Relaxed surfaces of Zr3N5Mg2 (I4/mmm)

Miller indices refer to the conventional cell with roughly a = 3.2 Å, c = 22.4 Å. A slab's termination, or an adsorbate's site, needn't be the most stable one. Unless it was free, the lattice is the bulk crystal's, which may come from another functional.

A (001) slab (2 Mg, 5 N and 3 Zr atoms), relaxed in r2SCAN:
10
Lattice="3.2012 0 0 0 3.2012 0 0 0 23.9571" pbc="T T F"
N 0 0 7.52
Zr 1.601 1.601 7.693
N 1.601 1.601 9.726
Mg 0 0 9.789
N 0 0 11.979
Zr 1.601 1.601 11.979
Mg 0 0 14.169
N 1.601 1.601 14.231
Zr 1.601 1.601 16.264
N 0 0 16.437

A (110) slab (10 Mg, 25 N and 15 Zr atoms), relaxed in r2SCAN:
50
Lattice="4.5272 0 0 -2.2636 11.2122 0 0 0 24.0544" pbc="T T F"
N 0 2.237 7.458
N 2.264 4.523 7.536
N 0 6.689 7.536
N 2.264 8.975 7.458
Zr 0 0 7.573
N 2.264 0 7.559
Mg 2.264 2.189 7.577
Zr 0 4.365 7.58
Zr 2.264 6.847 7.58
Mg 0 9.023 7.577
N 0 0 9.703
N 0 4.452 9.719
N 2.264 6.76 9.719
Zr 2.264 0 9.784
Mg 0 2.196 9.783
N 2.264 2.233 9.79
Zr 2.264 4.329 9.783
Zr 0 6.884 9.783
N 0 8.979 9.79
Mg 2.264 9.016 9.783
Zr 0 0 12.027
N 2.264 0 12.027
N 0 2.23 12.027
Mg 2.264 2.192 12.027
Zr 0 4.347 12.027
N 2.264 4.491 12.027
N 0 6.722 12.027
Zr 2.264 6.865 12.027
Mg 0 9.02 12.027
N 2.264 8.982 12.027
Zr 2.264 0 14.27
Mg 0 2.196 14.271
N 2.264 2.233 14.264
Zr 2.264 4.329 14.271
N 0 4.452 14.335
N 2.264 6.76 14.335
Zr 0 6.884 14.271
N 0 8.979 14.264
Mg 2.264 9.016 14.271
N 0 0 14.352
Zr 0 0 16.482
N 2.264 0 16.496
Mg 2.264 2.189 16.477
Zr 0 4.365 16.474
N 2.264 4.523 16.518
N 0 6.689 16.518
Zr 2.264 6.847 16.474
Mg 0 9.023 16.477
N 0 2.237 16.597
N 2.264 8.975 16.597
